Relaxed structures from a DFT study of an O vacancy holding one H in amorphous In-Ga-Zn oxide (In:Ga:Zn = 4:2:3)

They can include metastable forms and reference structures, such as a clean host or a free molecule. Learned potentials proposed many of the starting structures, and made any amorphous part.

A periodic cell (Ga16HIn32O95Zn24, charge +1), relaxed in HSE06:
168
Lattice="12.9333 0 0 0 12.9333 0 0 0 12.9333" pbc="T T T"
O 10.602 9.73 0.008
Zn 3.624 1.989 0.074
In 5.06 7.797 0.054
Zn 2.85 4.793 0.31
Ga 11.465 8.069 0.374
O 2.078 0.735 0.501
Zn 10.004 1.111 0.451
O 5.248 1.056 0.68
Zn 8.875 10.537 0.686
Ga 6.972 1.608 0.753
O 1.346 5.841 0.825
O 0.239 8.825 0.804
O 7.066 3.471 0.861
In 11.679 11.351 1.046
O 9.751 12.289 1.23
O 8.761 5.653 1.315
O 6.471 8.279 1.444
Zn 5.383 4.424 1.451
Zn 1.774 7.613 1.48
In 3.321 10.296 1.522
O 0.122 2.48 1.56
O 3.686 3.484 1.574
O 9.811 2.693 1.694
O 3.617 8.209 1.676
O 11.725 4.985 1.837
O 10.619 7.74 2.022
Zn 1.081 0.835 2.204
Ga 11.515 3.158 2.167
O 5.163 10.947 2.198
Zn 5.263 12.87 2.213
Zn 7.482 6.892 2.289
O 7.248 0.757 2.418
Ga 10.299 6.01 2.354
O 8.111 10.539 2.436
O 12.649 12.507 2.436
Zn 0.552 5.416 2.586
In 8.223 3.951 2.664
Ga 6.503 9.618 2.673
O 6.515 5.282 2.829
Zn 0.144 9.108 2.946
O 11.297 10.236 2.874
Ga 8.408 12.326 2.912
O 1.928 10.179 3.016
O 0.897 7.24 3.281
In 3.134 3.343 3.564
O 7.961 8.134 3.697
In 9.823 8.993 3.682
O 1.911 1.645 3.756
Zn 3.985 8.031 3.754
O 9.602 5.276 3.919
O 11.576 2.741 3.955
O 1.354 4.389 4.034
O 3.701 6.06 4.028
O 9.838 12.771 3.994
O 4.767 0.252 4.092
O 5.096 3.264 4.154
Zn 6.251 1.626 4.298
O 5.562 9.304 4.295
In 12.019 11.753 4.267
O 8.088 2.737 4.364
In 9.95 1.779 4.604
Zn 0.411 2.71 4.633
In 5.46 5.2 4.649
O 7.414 12.018 4.664
O 10.861 7.547 4.944
O 12.811 9.747 4.882
In 1.85 6.359 5.054
In 1.89 10.211 5.136
In 5.496 11.357 5.053
In 2.856 0.421 5.2
O 0.988 12.27 5.26
Zn 6.936 8.173 5.363
O 2.894 8.324 5.387
Ga 10.232 5.929 5.569
O 9.538 9.856 5.621
O 3.516 11.399 5.716
O 6.472 6.385 5.856
In 9.163 11.834 5.916
O 3.297 2.271 6.046
Ga 12.12 8.457 5.953
O 11.248 12.453 6.099
O 6.33 1.769 6.294
Zn 7.908 2.969 6.391
O 0.442 7.211 6.372
O 0.096 2.034 6.506
O 11.439 4.861 6.461
O 9.702 2.144 6.634
O 1.812 4.907 6.817
Ga 4.825 2.607 7.035
Zn 1.73 2.915 7.071
O 9.333 6.577 7.138
O 7.247 8.962 7.113
In 0.124 12.851 7.117
O 4.68 4.459 7.247
Zn 2.879 8.424 7.349
O 5.584 11.487 7.29
In 9.391 8.725 7.404
O 1.64 10.041 7.382
In 11.425 3.032 7.507
O 11.499 9.09 7.55
Zn 6.521 0.242 7.582
Zn 6.338 5.669 7.607
O 2.234 0.251 7.688
O 8.358 12.556 7.653
O 7.406 4.063 7.826
In 0.014 5.761 7.758
In 3.272 11.373 7.905
Ga 3.181 5.073 8.146
Ga 5.996 9.847 8.096
Zn 9.485 0.959 8.327
O 2.497 6.887 8.378
O 5.02 1.424 8.512
O 4.17 9.518 8.471
O 2.518 3.153 8.816
Ga 9.866 5.831 8.777
In 0.106 9.789 8.811
O 12.766 3.963 8.902
O 12.655 11.831 8.881
O 9.929 3.929 9.001
O 11.168 1.515 9.115
O 11.501 6.523 9.102
O 5.892 6.611 9.18
In 2.903 1.188 9.478
Ga 8.044 3.797 9.5
O 9.198 8.613 9.505
O 8.071 1.76 9.722
O 6.538 9.611 9.813
O 3.301 5.254 10.058
O 8.528 5.739 10.071
In 7.426 7.669 10.07
O 3.112 11.786 10.069
Ga 2.381 7.155 10.228
O 1.646 9.009 10.255
In 5.954 1.68 10.398
In 1.401 4.172 10.372
In 11.961 12.919 10.506
In 11.095 3.141 10.587
O 11.955 9.277 10.569
O 9.921 12.143 10.55
O 1.039 0.987 10.723
In 3.63 9.796 10.72
O 6.693 12.505 10.679
O 6.602 3.832 10.794
In 5.176 5.569 10.839
O 0.866 6.268 10.791
Zn 12.018 7.299 10.755
Ga 8.415 0.201 10.896
In 9.986 10.021 10.85
O 4.098 1.494 11.14
O 3.85 7.714 11.233
Ga 6.532 10.739 11.277
O 12.588 3.972 11.72
In 1.949 12.342 11.845
O 6.786 6.764 11.897
Zn 0.595 9.684 11.937
O 8.17 10.295 11.911
O 11.413 1.456 12.007
O 9.599 3.862 11.965
O 2.253 3.348 12.096
O 12.802 11.639 12.136
O 5.144 9.969 12.185
In 7.932 5.037 12.328
O 8.246 1.117 12.476
In 0.55 2.165 12.531
Zn 12.7 5.703 12.622
O 2.456 10.474 12.589
H 9.753 3.45 12.833
O 4.639 5.597 12.929

A periodic cell (Ga16HIn32O95Zn24, charge +1), relaxed in r2SCAN:
168
Lattice="12.9333 0 0 0 12.9333 0 0 0 12.9333" pbc="T T T"
O 10.669 10.185 0.018
Zn 3.624 1.921 0.138
O 4.693 5.546 0.059
In 5.129 7.718 0.085
Zn 2.942 4.707 0.321
H 10.818 3.022 0.379
O 2.066 0.681 0.523
Zn 9.895 1.513 0.504
O 0.206 8.516 0.615
O 5.242 0.932 0.697
Zn 8.857 10.785 0.703
In 11.65 12.036 0.671
Ga 6.939 1.563 0.852
O 1.477 5.763 0.899
O 6.996 3.421 0.984
Ga 11.447 8.959 1.132
O 8.725 5.549 1.243
O 9.62 12.532 1.286
O 6.566 8.304 1.419
Zn 1.831 7.57 1.466
In 3.481 10.237 1.474
O 0.24 2.627 1.627
O 3.711 3.388 1.589
Zn 5.36 4.416 1.615
O 11.774 5.103 1.616
O 3.677 8.135 1.707
O 10.212 7.821 1.83
Ga 11.435 3.178 1.969
Ga 10.292 6.044 2.136
Zn 1.116 0.907 2.249
Zn 7.542 6.896 2.237
O 9.587 2.546 2.292
O 5.288 10.891 2.28
Zn 5.27 12.816 2.277
O 12.664 12.55 2.377
O 7.21 0.749 2.529
O 8.26 10.517 2.527
Zn 0.553 5.33 2.594
O 11.469 10.005 2.723
In 8.138 4.023 2.816
Ga 6.627 9.543 2.77
O 6.495 5.387 2.903
O 2.055 10.112 3.011
Ga 8.465 12.366 2.968
Zn 0.36 9.051 3.121
O 0.939 7.196 3.255
In 3.184 3.358 3.616
O 7.904 8.124 3.741
In 9.76 9.038 3.704
O 1.966 1.655 3.79
O 11.623 2.904 3.85
O 9.668 5.373 3.761
Zn 4.049 8.008 3.79
O 1.395 4.406 4.05
O 9.946 12.776 4.025
O 4.811 0.227 4.131
O 5.182 3.274 4.071
O 3.774 6.033 4.079
In 12.082 11.763 4.191
Zn 6.282 1.624 4.352
In 9.9 1.917 4.354
O 5.597 9.252 4.376
Zn 0.411 2.707 4.534
O 7.986 2.866 4.558
O 11.043 7.618 4.717
O 7.498 12.03 4.721
In 5.507 5.159 4.808
O 12.865 9.822 4.912
In 1.893 6.347 5.044
In 5.586 11.335 5.099
In 2.951 0.43 5.228
In 1.984 10.228 5.154
O 1.09 12.274 5.166
Ga 10.389 6.002 5.346
Zn 6.929 8.059 5.447
O 2.923 8.298 5.429
O 9.589 9.903 5.626
O 3.603 11.378 5.755
Ga 12.127 8.507 5.939
O 3.414 2.303 6.041
O 6.625 6.266 6.013
In 9.283 11.94 5.953
O 11.388 12.276 6.107
O 6.322 1.637 6.342
O 11.513 4.868 6.282
O 0.455 7.245 6.329
O 0.153 2.004 6.436
O 9.74 1.927 6.506
Zn 7.953 2.84 6.532
O 1.839 4.89 6.778
O 9.459 6.735 6.82
Zn 1.793 2.899 6.968
Ga 4.926 2.612 7.136
In 0.221 12.806 7.053
O 4.663 4.485 7.239
O 7.232 8.903 7.181
In 11.41 2.98 7.282
Zn 2.799 8.364 7.402
In 9.382 8.818 7.419
O 1.651 10.057 7.393
O 5.614 11.45 7.388
O 2.289 0.227 7.643
O 11.528 9.033 7.587
Zn 6.583 0.192 7.67
In 0.032 5.732 7.657
O 8.42 12.474 7.742
Zn 6.408 5.561 7.79
In 3.345 11.338 7.92
O 7.138 3.732 7.977
Ga 3.161 5.071 8.16
Ga 5.971 9.784 8.153
Zn 9.485 0.946 8.402
Ga 9.772 5.819 8.384
O 2.293 6.835 8.443
O 9.866 3.943 8.512
O 4.141 9.419 8.489
O 5 1.377 8.581
O 2.549 3.127 8.75
O 12.757 3.924 8.815
In 0.116 9.837 8.83
O 12.646 11.858 8.846
O 11.415 6.307 9.032
O 11.12 1.605 9.208
O 5.648 6.636 9.183
O 8.263 5.827 9.393
In 2.929 1.156 9.452
O 9.147 8.665 9.506
Ga 8.068 3.773 9.586
O 8.017 1.65 9.712
O 6.439 9.577 9.905
In 7.349 7.628 10.007
O 3.174 5.228 10.112
O 3.155 11.715 10.064
In 11.045 3.513 10.246
In 1.384 3.981 10.317
Ga 2.296 7.066 10.321
O 1.589 8.937 10.26
Zn 12.158 7.373 10.354
In 11.993 0.042 10.458
In 5.926 1.652 10.479
O 11.88 9.208 10.59
O 9.919 12.171 10.607
O 1.066 1.028 10.682
In 3.634 9.705 10.743
O 6.46 3.786 10.843
O 6.686 12.469 10.837
In 5.122 5.518 10.861
O 0.699 6.245 10.946
In 9.937 10.051 10.86
Ga 8.407 0.229 10.96
O 9.207 3.91 11.145
O 4.033 1.42 11.202
O 3.762 7.644 11.328
Ga 6.512 10.7 11.384
O 12.515 3.796 11.631
O 6.834 6.636 11.844
In 2.028 12.317 11.817
Zn 0.596 9.618 11.948
O 0.024 11.538 11.93
O 8.155 10.227 12.003
O 2.187 3.337 12.127
O 5.117 9.905 12.287
O 11.6 0.906 12.41
In 7.823 4.771 12.413
O 8.21 1.268 12.49
In 0.517 2.073 12.588
O 2.473 10.41 12.604
Zn 0.04 5.351 12.681

A periodic cell (Ga16HIn32O95Zn24, charge +1), relaxed in HSE06:
168
Lattice="12.9333 0 0 0 12.9333 0 0 0 12.9333" pbc="T T T"
O 4.678 5.56 0.023
O 10.674 10.186 0.033
Zn 3.628 1.9 0.118
In 5.119 7.732 0.064
Zn 2.935 4.703 0.294
H 10.837 3.005 0.379
O 2.064 0.668 0.501
Zn 9.883 1.505 0.498
O 5.24 0.941 0.712
O 0.202 8.554 0.669
Zn 8.861 10.802 0.703
In 11.644 12.044 0.663
Ga 6.936 1.558 0.839
O 1.469 5.743 0.909
O 7.017 3.42 0.952
O 8.733 5.552 1.242
Ga 11.432 8.972 1.165
O 9.639 12.533 1.302
O 6.53 8.292 1.426
Zn 5.375 4.421 1.534
Zn 1.826 7.547 1.467
In 3.45 10.232 1.481
O 0.232 2.592 1.608
O 3.724 3.395 1.561
O 11.768 5.085 1.64
O 3.661 8.146 1.676
O 10.224 7.807 1.852
Ga 11.44 3.16 1.971
Zn 1.103 0.882 2.23
Ga 10.291 6.033 2.154
Zn 7.537 6.901 2.232
O 5.265 10.887 2.211
O 9.59 2.557 2.297
Zn 5.29 12.803 2.282
O 12.678 12.491 2.371
O 7.209 0.749 2.52
O 8.231 10.533 2.516
Zn 0.549 5.339 2.613
Ga 6.604 9.564 2.74
In 8.144 4.017 2.792
O 11.442 9.989 2.768
O 6.496 5.359 2.863
Ga 8.456 12.37 2.978
Zn 0.38 9.058 3.126
O 2.086 10.099 3.051
O 0.944 7.193 3.266
In 3.162 3.332 3.555
O 7.894 8.133 3.73
In 9.747 9.024 3.726
O 1.966 1.636 3.772
O 11.63 2.864 3.841
O 9.655 5.375 3.775
Zn 4.024 8.055 3.787
O 1.417 4.394 4.046
O 9.924 12.799 4.037
O 4.816 0.213 4.141
O 5.12 3.277 4.115
O 3.765 6.084 4.057
In 12.088 11.747 4.193
Zn 6.266 1.638 4.364
In 9.89 1.93 4.357
O 5.587 9.297 4.352
Zn 0.414 2.701 4.542
O 7.975 2.874 4.537
In 5.485 5.181 4.726
O 7.489 12.024 4.727
O 11.014 7.617 4.758
O 12.883 9.816 4.918
In 1.91 6.352 5.043
In 5.587 11.341 5.131
In 2.945 0.412 5.206
In 1.987 10.227 5.19
O 1.092 12.27 5.183
Ga 10.362 6 5.373
Zn 6.907 8.085 5.432
O 2.922 8.309 5.452
O 9.576 9.902 5.631
O 3.599 11.389 5.779
Ga 12.14 8.5 5.94
In 9.285 11.93 5.94
O 6.529 6.294 5.97
O 3.376 2.246 6.067
O 11.393 12.275 6.085
O 11.507 4.867 6.278
O 0.462 7.229 6.309
O 6.327 1.673 6.359
O 0.138 2.006 6.449
O 9.749 1.984 6.504
Zn 7.949 2.881 6.519
O 1.847 4.885 6.776
O 9.429 6.712 6.857
Zn 1.78 2.887 6.994
Ga 4.88 2.58 7.12
In 0.214 12.809 7.054
O 7.237 8.926 7.155
In 11.414 3.001 7.298
O 4.652 4.437 7.291
Zn 2.811 8.369 7.428
In 9.385 8.809 7.413
O 1.656 10.054 7.421
O 5.617 11.449 7.389
In 0.041 5.721 7.627
O 11.531 9.056 7.568
O 2.262 0.212 7.7
Zn 6.589 0.193 7.66
Zn 6.35 5.557 7.733
O 8.434 12.5 7.706
In 3.337 11.347 7.943
O 7.238 3.832 7.974
Ga 3.148 5.044 8.176
Ga 5.984 9.785 8.154
Zn 9.476 0.981 8.379
Ga 9.818 5.838 8.431
O 2.309 6.821 8.447
O 4.152 9.442 8.509
O 4.99 1.371 8.574
O 9.918 3.967 8.559
O 2.519 3.127 8.776
O 12.754 3.944 8.824
In 0.097 9.842 8.83
O 12.625 11.855 8.835
O 11.475 6.389 8.963
O 11.125 1.592 9.21
O 5.728 6.623 9.188
In 2.924 1.165 9.477
O 9.162 8.687 9.493
Ga 8.098 3.828 9.606
O 8.404 5.848 9.564
O 8.014 1.648 9.706
O 6.502 9.563 9.881
In 7.393 7.622 10.027
O 3.192 5.226 10.117
O 3.147 11.709 10.088
In 11.04 3.45 10.275
In 1.367 4.012 10.323
Ga 2.304 7.057 10.318
O 1.57 8.923 10.264
In 5.945 1.677 10.438
Zn 12.197 7.37 10.356
In 11.986 0.025 10.453
O 11.873 9.206 10.591
O 9.917 12.162 10.603
O 1.065 0.999 10.692
In 3.611 9.707 10.749
O 6.48 3.807 10.827
In 5.145 5.523 10.846
O 6.682 12.462 10.806
Ga 8.397 0.216 10.942
In 9.939 10.051 10.864
O 0.718 6.23 10.97
O 4.071 1.476 11.177
O 9.216 3.839 11.186
O 3.763 7.652 11.309
Ga 6.523 10.692 11.35
O 12.507 3.781 11.628
In 1.998 12.294 11.816
O 6.839 6.637 11.856
O 0.01 11.529 11.933
Zn 0.578 9.609 11.96
O 8.165 10.247 11.998
O 2.16 3.336 12.112
O 5.128 9.885 12.23
O 11.605 0.895 12.395
In 7.855 4.789 12.398
O 8.203 1.22 12.491
In 0.517 2.058 12.572
O 2.471 10.41 12.611
Zn 0.03 5.311 12.705
